Relaxed point defects in HfSiO4 (I41/amd)

Each is one defect in a periodic cell, named by the atoms that it adds and removes. Nearby atoms may have rearranged, and its site needn't be the most stable one. Unless it was free, the lattice is the bulk crystal's, which may come from another functional.

One interstitial Hf atom (Hf17O64Si16, charge +3, atomic moments summing to 0.9 μB), loosely relaxed in r2SCAN:
97
Lattice="6.582 -6.582 5.9715 6.582 6.582 5.9715 -6.582 -6.582 5.9715" pbc="T T T"
O 1.297 -1.799 2.6
O -1.094 -2.086 2.691
Si 0.169 -1.856 3.737
Hf 3.331 1.655 3.738
O 3.286 -0.432 4.128
O 3.309 -2.871 4.152
O -0.186 -0.363 4.338
O 0.153 -2.876 4.944
Hf 0.006 -4.985 5.235
Si 3.296 -1.641 5.218
O -4.512 -4.982 5.633
O -2.068 -4.918 5.64
O 2.074 -4.924 5.611
O 2.072 1.58 5.632
O 4.514 1.598 5.635
O 4.545 -4.909 5.696
O 4.515 -1.662 6.297
O 2.06 -1.582 6.283
Hf 6.72 4.754 6.635
Si -3.29 -4.926 6.717
Si 3.26 -4.837 6.686
Hf 6.608 -1.627 6.687
Si 3.292 1.547 6.692
Hf 0.026 -1.726 6.817
O 6.718 -3.683 7.025
O 0.009 -6.176 7.118
O 6.587 0.391 7.136
O 6.619 2.774 7.072
O 0.006 -3.752 7.187
O 6.584 -6.158 7.316
O -3.306 -6.14 7.8
O 3.234 -6.069 7.794
O -3.287 -3.701 7.794
O 3.197 -3.664 7.8
O 3.325 0.377 7.796
O 3.288 2.743 7.784
Hf 3.038 -8.497 8.178
Hf -3.245 -8.222 8.207
Si -0.019 -4.987 8.219
Si 6.742 -4.737 8.197
Hf 3.329 -1.621 8.193
Si 6.597 1.601 8.214
O -1.244 -8.23 8.608
O 1.125 -8.199 8.607
Hf 5.022 -6.715 8.552
O 5.399 -1.685 8.607
O 7.839 -1.676 8.631
O -1.189 -1.636 8.635
O 1.235 -1.638 8.648
O 5.361 -4.75 9.16
O -1.219 -4.986 9.3
O 1.183 -4.979 9.32
O 7.844 -4.78 9.334
O 5.388 1.643 9.299
O 7.816 1.645 9.276
Si -0.065 -8.239 9.702
Si 6.61 -1.656 9.691
Si 0.016 -1.64 9.721
Hf 3.311 1.61 9.714
Hf 9.885 1.652 9.683
Hf 3.14 -4.763 9.768
O 3.443 -7.014 10.048
O 3.212 -9.463 10.12
O 3.291 -2.808 10.124
O 3.346 -0.41 10.106
O 9.909 -0.409 10.143
O 10.005 -2.849 10.18
O -0.009 -9.469 10.735
O -0.021 -7.036 10.785
O 0.018 -2.893 10.772
O 6.568 -2.865 10.79
O 0.014 -0.464 10.847
O 6.605 -0.445 10.774
Hf 0.019 -11.507 11.118
Si 3.338 -8.231 11.187
Hf -0.028 -5.004 11.201
Hf 6.612 -4.894 11.205
Si 3.339 -1.593 11.194
Si 9.939 -1.609 11.233
O 4.504 -4.927 11.546
O 2.081 -4.931 11.612
O 4.57 -8.252 12.243
O 2.111 -8.15 12.24
O 8.664 -1.713 12.254
O 2.117 -1.627 12.251
O 4.535 -1.626 12.27
O 11.117 -1.505 12.424
Si 3.325 -4.944 12.683
Hf 6.563 -1.656 12.664
O 6.576 -6.184 13.006
O 6.597 -3.75 13.088
O 3.337 -3.723 13.749
O 3.325 -6.158 13.759
Si 6.59 -4.994 14.141
Hf 3.312 -8.219 14.194
O 5.39 -4.992 15.245
O 7.806 -5.001 15.228

One interstitial Si atom (Hf16O64Si17, charge +4), loosely relaxed in r2SCAN:
97
Lattice="6.582 -6.582 5.9715 6.582 6.582 5.9715 -6.582 -6.582 5.9715" pbc="T T T"
Si 1.643 0.152 1.494
O -1.164 -1.688 2.613
O 1.301 -1.262 2.593
O 1.366 1.359 2.812
Si 0.027 -1.549 3.715
Hf 3.397 1.675 3.787
O 3.367 -0.444 4.145
O 3.317 -2.88 4.183
O 0.129 -2.814 4.721
O -0.008 -0.361 4.813
Hf 0.031 -4.917 5.193
Si 3.311 -1.636 5.261
O -2.117 -4.884 5.538
O 2.058 1.637 5.539
O 4.479 -4.974 5.649
O 4.513 1.679 5.634
O 2.066 -4.945 5.663
O -4.655 -5.224 6.151
O 2.082 -1.63 6.315
O 4.521 -1.645 6.332
Hf 6.349 4.763 6.596
Si -3.141 -4.863 6.735
Hf 0.01 -1.643 6.719
Hf 6.579 -1.632 6.744
Si 3.252 1.653 6.665
Si 3.273 -4.931 6.752
O -0.056 -6.145 7.111
O -0.014 -3.72 7.097
O 6.411 -3.734 7.096
O 6.587 0.421 7.121
O 6.669 2.851 7.127
O 6.515 -6.225 7.159
O -3.229 -6.229 7.774
O 3.341 -6.145 7.829
O -3.123 -3.734 7.846
O 3.301 -3.721 7.844
O 3.265 0.445 7.755
O 3.251 2.869 7.751
Hf 3.271 -8.206 8.234
Si 0.013 -4.931 8.188
Si 6.432 -4.864 8.207
Hf 3.276 -1.644 8.221
Si 6.622 1.622 8.2
Hf -3.061 -8.406 8.348
O 1.256 -8.194 8.625
O 7.777 -1.695 8.62
O -1.234 -1.648 8.608
O 1.204 -1.63 8.626
O -1.129 -8.265 8.654
O 5.337 -1.665 8.657
O 5.39 1.673 9.244
O -1.194 -4.975 9.291
O 1.22 -4.945 9.277
O 7.81 1.611 9.302
O 5.408 -4.888 9.404
Hf 3.366 1.661 9.552
Si 0.091 -8.238 9.737
Hf 3.255 -4.918 9.747
Si 6.566 -1.662 9.716
Si -0.024 -1.636 9.68
Hf 9.849 1.59 9.737
O 3.251 -9.476 10.121
O 3.317 -7.018 10.123
O 9.806 -2.878 10.114
O 3.301 -0.361 10.126
O 9.842 -0.447 10.11
O 3.158 -2.815 10.216
O 0.062 -9.461 10.798
O 0.026 -7.028 10.802
O -0.031 -2.88 10.758
O 6.616 -2.894 10.793
O -0.084 -0.444 10.794
O 6.552 -0.436 10.789
Hf -0.112 -11.49 11.153
Si 3.302 -8.243 11.197
Hf 0.021 -4.992 11.174
Si 9.777 -1.656 11.176
Si 3.261 -1.551 11.224
Hf 6.499 -4.922 11.362
O 2.057 -4.971 11.609
O 4.477 -4.908 11.667
O 2.093 -8.276 12.293
O 4.534 -8.247 12.253
O 4.448 -1.69 12.329
O 10.996 -1.684 12.26
O 8.612 -1.612 12.288
O 1.986 -1.256 12.34
Si 3.246 -4.96 12.712
Hf 6.596 -1.625 12.681
O 6.602 -6.137 13.156
O 6.618 -3.713 13.162
O 3.282 -6.161 13.791
O 3.198 -3.732 13.786
Hf 3.291 -8.213 14.167
Si 6.615 -4.93 14.248
O 5.355 -4.902 15.278
O 7.81 -4.947 15.372

One interstitial Si atom (Hf16O64Si17, charge +3, atomic moments summing to 0.8 μB), loosely relaxed in r2SCAN:
97
Lattice="6.582 -6.582 5.9715 6.582 6.582 5.9715 -6.582 -6.582 5.9715" pbc="T T T"
Si 1.646 0.126 1.493
O -1.161 -1.689 2.615
O 1.306 -1.269 2.599
O 1.372 1.332 2.803
Si 0.031 -1.553 3.714
Hf 3.371 1.672 3.793
O 3.318 -2.889 4.196
O 3.367 -0.451 4.156
O 0.135 -2.818 4.721
O -0.012 -0.37 4.815
Hf 0.033 -4.914 5.195
Si 3.311 -1.643 5.266
O -2.105 -4.885 5.55
O 2.073 1.634 5.545
O 4.52 1.674 5.64
O 4.489 -4.972 5.652
O 2.07 -4.946 5.665
O -4.66 -5.244 6.151
O 4.524 -1.65 6.335
O 2.083 -1.636 6.319
Hf 6.344 4.767 6.589
Si -3.152 -4.87 6.728
Hf 0.01 -1.632 6.714
Hf 6.581 -1.636 6.746
Si 3.258 1.651 6.671
Si 3.279 -4.93 6.752
O -0.055 -6.142 7.111
O -0.014 -3.715 7.1
O 6.432 -3.734 7.104
O 6.588 0.417 7.128
O 6.661 2.845 7.124
O 6.511 -6.236 7.16
O 3.25 2.879 7.742
O -3.222 -6.238 7.772
O 3.34 -6.145 7.828
O -3.145 -3.732 7.836
O 3.3 -3.718 7.84
O 3.266 0.435 7.752
Hf 3.279 -8.21 8.232
Si 0.006 -4.928 8.189
Si 6.443 -4.87 8.215
Hf 3.276 -1.636 8.226
Si 6.626 1.622 8.202
Hf -3.057 -8.397 8.355
O 1.268 -8.187 8.631
O -1.237 -1.651 8.607
O 7.776 -1.693 8.622
O 1.203 -1.636 8.625
O -1.115 -8.257 8.657
O 5.338 -1.662 8.658
O -1.203 -4.969 9.289
O 1.216 -4.944 9.275
O 7.821 1.615 9.299
O 5.409 1.676 9.259
O 5.389 -4.889 9.386
Hf 3.369 1.668 9.559
Si 0.1 -8.235 9.738
Hf 3.255 -4.916 9.748
Si 6.565 -1.651 9.719
Si -0.026 -1.64 9.676
Hf 9.857 1.597 9.734
O 3.267 -9.455 10.11
O 3.314 -7.006 10.128
O 9.808 -2.87 10.112
O 3.3 -0.369 10.125
O 9.837 -0.443 10.106
O 3.149 -2.818 10.215
O 0.063 -9.456 10.8
O 0.031 -7.028 10.807
O -0.034 -2.885 10.75
O 6.6 -2.866 10.807
O -0.087 -0.447 10.785
O 6.556 -0.42 10.784
Hf -0.091 -11.492 11.149
Si 3.304 -8.235 11.195
Hf 0.013 -4.989 11.174
Si 9.768 -1.651 11.175
Si 3.255 -1.554 11.224
Hf 6.498 -4.91 11.354
O 2.045 -4.967 11.614
O 4.456 -4.903 11.649
O 2.092 -8.276 12.29
O 4.532 -8.245 12.254
O 4.445 -1.689 12.323
O 10.986 -1.676 12.256
O 8.603 -1.605 12.284
O 1.973 -1.268 12.329
Si 3.243 -4.959 12.709
Hf 6.586 -1.629 12.683
O 6.608 -6.149 13.165
O 6.628 -3.701 13.174
O 3.28 -6.165 13.783
O 3.209 -3.737 13.787
Hf 3.289 -8.216 14.165
Si 6.613 -4.931 14.241
O 5.352 -4.906 15.274
O 7.799 -4.948 15.369

O in place of one Hf atom (Hf15O65Si16, charge +2), loosely relaxed in r2SCAN:
96
Lattice="6.582 -6.582 5.9715 6.582 6.582 5.9715 -6.582 -6.582 5.9715" pbc="T T T"
O -1.252 -1.718 2.655
O 1.19 -1.715 2.664
Si -0.038 -1.684 3.732
Hf 3.282 1.637 3.729
O 3.289 -2.865 4.149
O 3.259 -0.431 4.138
O -0.07 -2.9 4.807
O -0.068 -0.457 4.8
Hf 0.004 -4.965 5.245
Si 3.248 -1.646 5.23
O -2.08 -4.91 5.624
O 2.069 -4.935 5.646
O 4.505 -4.948 5.641
O 4.536 1.616 5.638
O 2.089 1.66 5.637
O -4.51 -4.954 5.651
O 1.978 -1.66 6.252
O 4.416 -1.622 6.346
Si -3.287 -4.916 6.724
Si 3.288 -4.94 6.717
Hf -0.04 -1.652 6.708
O 7.164 -1.054 6.724
Si 3.312 1.649 6.71
Hf 6.577 4.895 6.725
O 6.873 0.372 6.964
O -0.01 -6.16 7.141
O 6.607 -3.812 7.089
O -0.026 -3.72 7.116
O 6.585 2.71 7.108
O 6.569 -6.251 7.182
O 3.293 -6.16 7.786
O -3.275 -6.14 7.796
O -3.319 -3.692 7.795
O 3.279 -3.724 7.793
O 3.276 0.425 7.783
O 3.319 2.855 7.811
Hf -3.309 -8.224 8.204
Hf 3.265 -8.225 8.19
Si 6.583 -4.981 8.204
Si -0.009 -4.931 8.191
Hf 3.303 -1.65 8.177
Si 6.645 1.562 8.241
O -1.248 -8.232 8.601
O 1.2 -8.235 8.565
O -1.206 -1.642 8.622
O 1.212 -1.643 8.604
O 5.234 -1.595 8.849
O 7.893 -1.597 8.866
O 5.384 1.505 9.242
O 7.797 -4.97 9.297
O -1.224 -4.904 9.273
O 1.223 -4.885 9.253
O 5.363 -4.941 9.284
O 7.827 1.585 9.317
Si -0.013 -8.264 9.665
Hf 3.303 -4.902 9.701
Si 6.546 -1.661 9.741
Si 0.019 -1.628 9.703
Hf 3.289 1.643 9.704
Hf 9.911 1.657 9.704
O 3.234 -6.984 10.087
O 3.236 -2.862 10.124
O 9.908 -2.871 10.133
O 3.231 -0.402 10.142
O 3.15 -9.426 10.163
O 9.927 -0.423 10.152
O 0.053 -6.919 10.543
O 0.056 -9.578 10.554
O 0.004 -2.854 10.782
O 6.576 -2.895 10.806
O 0.002 -0.435 10.802
O 6.573 -0.448 10.84
Hf 0.024 -4.906 11.111
Hf -0.002 -11.508 11.23
Si 3.205 -8.165 11.166
Hf 6.586 -4.955 11.202
Si 9.88 -1.655 11.213
Si 3.266 -1.645 11.194
O 2.103 -4.922 11.582
O 4.523 -4.938 11.611
O 4.357 -8.226 12.297
O 2.061 -1.654 12.29
O 8.651 -1.657 12.264
O 11.09 -1.674 12.289
O 4.495 -1.645 12.255
O 2.025 -7.928 12.443
Si 3.305 -4.924 12.689
Hf 6.564 -1.665 12.69
O 6.574 -6.167 13.086
O 6.584 -3.734 13.123
O 3.312 -6.124 13.798
O 3.29 -3.705 13.766
Si 6.584 -4.963 14.184
Hf 3.323 -8.205 14.263
O 7.827 -5.001 15.234
O 5.369 -4.993 15.256

O in place of one Hf atom (Hf15O65Si16, charge -2), loosely relaxed in r2SCAN:
96
Lattice="6.582 -6.582 5.9715 6.582 6.582 5.9715 -6.582 -6.582 5.9715" pbc="T T T"
O 1.2 -1.595 2.632
O -1.239 -1.589 2.665
Si -0.01 -1.633 3.72
Hf 3.318 1.67 3.737
O 3.247 -2.851 4.141
O 3.243 -0.417 4.127
O -0.011 -2.869 4.772
O 0.014 -0.411 4.787
Hf -0.029 -4.934 5.212
Si 3.228 -1.627 5.226
O 2.049 -4.955 5.643
O -4.542 -4.931 5.636
O -2.108 -4.924 5.637
O 4.487 -4.906 5.627
O 4.482 1.643 5.635
O 2.053 1.646 5.653
O 1.954 -1.654 6.26
O 4.32 -1.588 6.373
Si -3.326 -4.93 6.716
Si 3.277 -4.938 6.708
Hf -0.041 -1.667 6.714
Si 3.279 1.648 6.717
Hf 6.57 4.937 6.696
O -0.015 -6.159 7.128
O 6.573 -6.088 7.119
O -0.026 -3.739 7.102
O 6.563 0.529 7.109
O 6.385 -3.748 7.175
O 6.581 2.965 7.212
O 6.401 -2.311 7.397
O -3.321 -6.156 7.779
O 3.291 -6.152 7.788
O -3.302 -3.734 7.811
O 3.268 -3.733 7.793
O 3.257 0.451 7.813
O 3.278 2.871 7.79
Hf 3.25 -1.645 8.106
Hf -3.295 -8.219 8.215
Hf 3.264 -8.22 8.214
Si -0.014 -4.939 8.21
Si 6.57 1.675 8.205
Si 6.551 -4.993 8.292
O 1.199 -8.251 8.589
O -1.235 -8.248 8.615
O 5.534 -1.987 8.57
O -1.216 -1.671 8.597
O 1.212 -1.67 8.631
O 8.07 -1.569 9.029
O 1.228 -4.878 9.241
O 5.338 -4.977 9.341
O -1.249 -4.907 9.252
O 7.789 -4.886 9.304
O 7.774 1.638 9.319
O 5.345 1.677 9.298
Si -0.009 -8.245 9.733
Hf 3.24 -4.938 9.71
Si -0.02 -1.683 9.706
Hf 9.852 1.638 9.705
Hf 3.281 1.656 9.697
Si 6.716 -1.677 9.782
O 3.269 -9.437 10.101
O 3.243 -7.009 10.111
O 3.349 -2.859 10.093
O 3.379 -0.442 10.078
O 9.976 -2.885 10.166
O 10.02 -0.379 10.172
O 0.001 -9.58 10.6
O 0.008 -6.901 10.56
O -0.023 -2.886 10.798
O -0.026 -0.442 10.767
O 6.418 -0.437 10.774
O 6.56 -2.883 10.854
Hf -0.035 -11.48 11.119
Si 3.263 -8.227 11.212
Hf 6.565 -4.954 11.244
Si 3.31 -1.646 11.173
Si 9.895 -1.63 11.186
Hf -0.016 -5.072 11.267
O 2.079 -4.897 11.594
O 4.5 -4.938 11.637
O 4.575 -8.211 12.184
O 2.071 -1.621 12.228
O 8.635 -1.617 12.229
O 4.49 -1.662 12.293
O 11.075 -1.639 12.316
O 2.168 -8.255 12.362
Si 3.269 -4.926 12.695
Hf 6.559 -1.655 12.739
O 6.567 -6.17 13.091
O 6.576 -3.741 13.129
O 3.288 -6.126 13.783
O 3.252 -3.705 13.768
Hf 3.254 -8.215 14.121
Si 6.571 -4.97 14.182
O 5.341 -4.99 15.233
O 7.799 -5.026 15.236

O in place of one Hf atom (Hf15O65Si16, charge -4), loosely relaxed in r2SCAN:
96
Lattice="6.582 -6.582 5.9715 6.582 6.582 5.9715 -6.582 -6.582 5.9715" pbc="T T T"
O -1.236 -1.658 2.676
O 1.23 -1.676 2.663
Si 0.002 -1.664 3.723
Hf 3.303 1.66 3.721
O 3.292 -2.865 4.122
O 3.265 -0.43 4.105
O 0.005 -2.891 4.783
O 0.02 -0.43 4.779
Hf 0.001 -4.968 5.219
Si 3.259 -1.64 5.207
O -4.496 -4.902 5.616
O -2.072 -4.942 5.641
O 2.068 -4.944 5.629
O 4.491 -4.945 5.62
O 2.062 1.649 5.634
O 4.482 1.624 5.624
O 1.988 -1.664 6.226
O 4.38 -1.595 6.324
Si 3.285 -4.956 6.697
Si -3.3 -4.932 6.703
Hf -0.004 -1.659 6.724
Si 3.28 1.632 6.709
Hf 6.58 4.907 6.676
O 6.597 -3.904 7.066
O -0.005 -3.737 7.107
O 6.604 0.533 7.068
O 6.608 -6.298 7.201
O 0.002 -6.153 7.153
O 6.562 2.937 7.201
O -3.327 -6.163 7.761
O 3.294 -6.175 7.768
O 3.245 -3.759 7.78
O -3.279 -3.742 7.8
O 3.228 0.438 7.797
O 3.303 2.857 7.774
Hf 3.39 -1.674 8.103
Hf -3.286 -8.232 8.195
Hf 3.283 -8.242 8.198
Si 6.586 -5.016 8.193
Si -0.001 -4.927 8.219
Si 6.577 1.65 8.194
O 5.565 -2.368 8.403
O -1.227 -8.231 8.573
O 1.217 -8.248 8.571
O -1.208 -1.651 8.596
O 1.237 -1.674 8.601
O 7.972 -1.59 8.894
O 5.171 -0.984 9.003
O -1.249 -4.901 9.244
O 1.245 -4.885 9.246
O 5.364 -5.014 9.288
O 7.793 -4.94 9.299
O 5.363 1.64 9.301
O 7.795 1.636 9.292
Si -0.005 -8.238 9.694
Hf 3.28 -4.929 9.683
Si 0.011 -1.658 9.686
Si 6.591 -1.658 9.665
Hf 3.26 1.633 9.691
Hf 9.884 1.625 9.694
O 3.286 -9.441 10.088
O 3.276 -7.01 10.092
O 9.936 -2.895 10.143
O 3.348 -2.844 10.093
O 3.121 -0.362 10.197
O 9.959 -0.399 10.155
O -0.02 -9.569 10.547
O 0.01 -6.895 10.529
O -0.002 -2.883 10.767
O 6.527 -2.858 10.809
O 0.009 -0.433 10.764
O 6.665 -0.448 10.862
Hf -0.002 -11.418 11.226
Si 3.304 -8.228 11.192
Hf -0.004 -5.065 11.248
Hf 6.578 -4.938 11.178
Si 9.895 -1.652 11.172
Si 3.27 -1.63 11.172
O 2.1 -4.899 11.576
O 4.511 -4.948 11.603
O 4.604 -8.225 12.172
O 8.674 -1.675 12.25
O 4.495 -1.611 12.245
O 2.19 -8.236 12.318
O 2.08 -1.717 12.278
O 11.087 -1.658 12.285
Si 3.291 -4.935 12.674
Hf 6.588 -1.643 12.673
O 6.584 -6.152 13.072
O 6.57 -3.733 13.094
O 3.296 -3.719 13.748
O 3.293 -6.135 13.759
Hf 3.191 -8.227 14.106
Si 6.574 -4.951 14.173
O 5.333 -4.99 15.206
O 7.81 -4.965 15.211

O in place of one Hf atom (Hf15O65Si16, charge -6), loosely relaxed in r2SCAN:
96
Lattice="6.582 -6.582 5.9715 6.582 6.582 5.9715 -6.582 -6.582 5.9715" pbc="T T T"
O 1.243 -1.676 2.646
O -1.22 -1.686 2.66
Si 0.012 -1.662 3.71
Hf 3.297 1.649 3.714
O 3.301 -2.873 4.082
O 3.276 -0.423 4.076
O 0.008 -0.405 4.734
O 0.022 -2.894 4.762
Hf 0.028 -4.985 5.213
Si 3.244 -1.646 5.173
O -2.059 -4.995 5.646
O 2.096 -4.919 5.623
O 4.521 -4.942 5.617
O -4.467 -4.803 5.599
O 4.491 1.628 5.602
O 2.075 1.598 5.657
O 1.953 -1.656 6.128
O 4.412 -1.627 6.237
Hf 6.672 4.921 6.643
Si 3.313 -4.962 6.693
Si -3.298 -4.897 6.698
Hf 0.017 -1.661 6.728
Si 3.312 1.59 6.717
O 6.737 -3.93 6.982
O -0.016 -3.753 7.086
O 6.545 0.528 7.091
O 6.598 -6.298 7.219
O 0.032 -6.154 7.167
O 6.614 2.934 7.165
O 3.303 -6.193 7.748
O -3.35 -6.122 7.764
O 3.267 -3.772 7.78
O -3.275 -3.715 7.803
O 3.372 0.386 7.805
O 3.321 2.818 7.77
Hf -3.276 -8.231 8.125
Hf 3.309 -8.274 8.202
Si 6.597 -4.967 8.167
Si 0.006 -4.921 8.215
Hf 3.726 -1.732 8.157
Si 6.598 1.673 8.191
O 5.542 -2.386 8.412
O 1.171 -1.706 8.542
O -1.215 -8.212 8.571
O 1.232 -8.247 8.58
O -1.276 -1.653 8.61
O 7.833 -1.565 8.908
O -1.244 -4.895 9.237
O 1.245 -4.886 9.249
O 5.366 -4.988 9.258
O 7.79 -4.903 9.303
O 5.406 1.69 9.307
O 7.831 1.652 9.267
Si 0 -8.235 9.689
Hf 3.287 -4.906 9.68
Si -0.013 -1.662 9.653
Si 6.34 -1.646 9.651
Hf 3.291 1.525 9.703
Hf 9.902 1.633 9.687
O 4.735 -0.913 9.893
O 3.301 -9.461 10.077
O 3.29 -7.021 10.077
O 3.276 -2.892 10.135
O 9.881 -2.899 10.148
O 9.92 -0.4 10.177
O 2.619 -0.289 10.271
O -0.032 -9.58 10.514
O 0.02 -6.892 10.533
O 0.009 -2.888 10.751
O 6.491 -2.848 10.838
O -0.045 -0.446 10.76
O 6.785 -0.424 10.877
Si 3.423 -1.494 11.029
Hf 0.045 -11.436 11.19
Si 3.329 -8.243 11.18
Hf 0.002 -5.053 11.244
Hf 6.581 -4.92 11.165
Si 9.903 -1.661 11.188
O 2.091 -4.955 11.59
O 4.512 -4.976 11.593
O 4.631 -8.236 12.135
O 2.194 -8.225 12.295
O 2.168 -1.708 12.264
O 8.702 -1.708 12.283
O 11.117 -1.687 12.27
O 4.511 -1.561 12.299
Si 3.295 -4.958 12.667
Hf 6.608 -1.633 12.661
O 6.582 -6.143 13.051
O 6.567 -3.727 13.086
O 3.325 -3.74 13.731
O 3.282 -6.15 13.764
Hf 3.044 -8.219 14.154
Si 6.584 -4.948 14.155
O 5.339 -5.008 15.18
O 7.827 -4.932 15.173

O in place of one Hf atom (Hf15O65Si16, charge +1, atomic moments summing to 2.6 μB), loosely relaxed in r2SCAN:
96
Lattice="6.582 -6.582 5.9715 6.582 6.582 5.9715 -6.582 -6.582 5.9715" pbc="T T T"
O -1.255 -1.71 2.658
O 1.186 -1.707 2.659
Si -0.039 -1.686 3.731
Hf 3.283 1.635 3.733
O 3.293 -2.867 4.145
O 3.261 -0.433 4.133
O -0.063 -2.904 4.803
O -0.06 -0.461 4.802
Hf 0.002 -4.973 5.246
Si 3.241 -1.649 5.216
O -2.089 -4.915 5.618
O 2.073 -4.937 5.644
O 4.514 -4.938 5.649
O 4.54 1.615 5.641
O 2.093 1.652 5.636
O -4.523 -4.939 5.658
O 1.996 -1.663 6.26
O 4.433 -1.597 6.328
Si -3.293 -4.912 6.72
Si 3.289 -4.94 6.718
Hf -0.023 -1.655 6.701
O 7.174 -1.056 6.739
Si 3.315 1.642 6.713
Hf 6.573 4.907 6.732
O 6.878 0.368 6.956
O -0.009 -6.153 7.138
O 6.639 -3.794 7.101
O -0.026 -3.719 7.111
O 6.589 2.707 7.109
O 6.565 -6.233 7.169
O 3.291 -6.158 7.79
O -3.283 -6.133 7.796
O -3.318 -3.688 7.794
O 3.289 -3.716 7.786
O 3.286 0.414 7.777
O 3.312 2.848 7.814
Hf -3.306 -8.222 8.195
Hf 3.258 -8.228 8.188
Si 6.577 -4.988 8.215
Si -0.009 -4.926 8.192
Hf 3.31 -1.649 8.193
Si 6.644 1.557 8.24
O -1.249 -8.241 8.581
O 1.192 -8.243 8.57
O -1.196 -1.644 8.618
O 1.217 -1.648 8.605
O 5.265 -1.635 8.805
O 7.894 -1.645 8.883
O 5.384 1.5 9.24
O 7.795 -4.968 9.296
O -1.225 -4.892 9.271
O 1.217 -4.882 9.26
O 5.361 -4.937 9.287
O 7.829 1.576 9.312
Si -0.029 -8.264 9.651
Hf 3.3 -4.898 9.693
Si 0.025 -1.627 9.702
Hf 3.278 1.63 9.701
Hf 9.911 1.654 9.713
Si 6.53 -1.675 9.754
O 3.225 -6.982 10.095
O 3.246 -2.858 10.123
O 9.91 -2.869 10.132
O 3.229 -0.409 10.131
O 9.928 -0.429 10.145
O 3.148 -9.426 10.167
O 0.011 -6.911 10.524
O 0.014 -9.538 10.6
O 6.572 -2.896 10.824
O 0.004 -2.847 10.788
O 6.569 -0.456 10.837
O 0 -0.433 10.798
Hf 0.019 -4.892 11.11
Hf -0.003 -11.511 11.21
Si 3.205 -8.166 11.168
Hf 6.589 -4.954 11.21
Si 9.883 -1.654 11.214
Si 3.264 -1.637 11.191
O 2.103 -4.916 11.58
O 4.519 -4.942 11.609
O 4.36 -8.223 12.296
O 2.057 -1.652 12.289
O 8.658 -1.654 12.269
O 11.092 -1.674 12.292
O 4.486 -1.641 12.258
O 2.027 -7.933 12.458
Si 3.304 -4.924 12.688
Hf 6.563 -1.666 12.688
O 6.576 -6.171 13.09
O 6.587 -3.741 13.118
O 3.317 -6.124 13.8
O 3.286 -3.71 13.767
Si 6.59 -4.963 14.185
Hf 3.345 -8.208 14.266
O 5.371 -4.977 15.257
O 7.815 -4.991 15.251

O in place of one Hf atom (Hf15O65Si16, charge -1, atomic moments summing to 0.9 μB), loosely relaxed in r2SCAN:
96
Lattice="6.582 -6.582 5.9715 6.582 6.582 5.9715 -6.582 -6.582 5.9715" pbc="T T T"
O 1.213 -1.586 2.636
O -1.227 -1.581 2.656
Si -0.002 -1.625 3.716
Hf 3.325 1.671 3.735
O 3.278 -2.859 4.145
O 3.272 -0.424 4.133
O 0.003 -2.854 4.781
O 0.013 -0.414 4.797
Hf -0.019 -4.927 5.216
Si 3.248 -1.638 5.209
O -4.535 -4.925 5.629
O -2.102 -4.933 5.633
O 2.058 -4.944 5.641
O 4.497 -4.912 5.632
O 4.478 1.643 5.633
O 2.053 1.635 5.655
O 2.006 -1.64 6.274
O 4.34 -1.573 6.4
Si -3.32 -4.936 6.712
Si 3.281 -4.936 6.71
Hf -0.037 -1.668 6.707
Si 3.278 1.64 6.718
Hf 6.572 4.937 6.698
O -0.011 -6.157 7.127
O 6.575 -6.033 7.108
O -0.015 -3.734 7.101
O 6.551 0.533 7.118
O 6.412 -3.67 7.199
O 6.584 2.973 7.211
O 6.277 -2.271 7.366
O -3.318 -6.159 7.781
O 3.287 -6.148 7.792
O -3.295 -3.74 7.805
O 3.282 -3.718 7.786
O 3.266 0.432 7.809
O 3.281 2.861 7.793
Hf -3.285 -8.219 8.204
Hf 3.271 -8.221 8.206
Si -0.012 -4.937 8.211
Hf 3.196 -1.651 8.185
Si 6.569 1.686 8.206
Si 6.545 -4.977 8.307
O -1.223 -8.253 8.61
O 1.203 -8.259 8.6
O 5.501 -1.981 8.59
O -1.219 -1.668 8.596
O 1.196 -1.67 8.634
O 7.99 -1.66 8.886
O 1.231 -4.887 9.243
O 5.332 -4.956 9.341
O -1.247 -4.909 9.251
O 7.788 -4.881 9.304
O 5.353 1.685 9.307
O 7.776 1.651 9.317
Si -0.006 -8.251 9.74
Hf 3.232 -4.947 9.711
Si -0.036 -1.689 9.714
Hf 9.849 1.632 9.703
Hf 3.293 1.662 9.696
Si 6.716 -1.685 9.79
O 3.289 -9.435 10.094
O 3.26 -7.014 10.108
O 3.333 -2.855 10.096
O 3.371 -0.45 10.08
O 9.93 -0.403 10.143
O 9.937 -2.881 10.152
O -0.02 -9.576 10.626
O -0.003 -6.916 10.585
O -0.024 -2.885 10.805
O -0.025 -0.447 10.769
O 6.468 -0.431 10.756
O 6.564 -2.883 10.854
Hf -0.024 -11.497 11.101
Si 3.272 -8.231 11.204
Si 3.309 -1.647 11.187
Si 9.885 -1.64 11.189
Hf -0.021 -5.075 11.269
Hf 6.568 -4.954 11.25
O 2.079 -4.907 11.594
O 4.5 -4.939 11.638
O 4.568 -8.217 12.203
O 2.073 -1.62 12.237
O 8.637 -1.63 12.24
O 2.169 -8.26 12.345
O 4.5 -1.66 12.289
O 11.075 -1.627 12.301
Si 3.27 -4.928 12.696
Hf 6.57 -1.653 12.747
O 6.573 -6.176 13.09
O 6.574 -3.747 13.128
O 3.282 -6.13 13.781
O 3.257 -3.71 13.772
Hf 3.272 -8.225 14.107
Si 6.572 -4.975 14.18
O 5.344 -5.003 15.234
O 7.799 -5.02 15.237
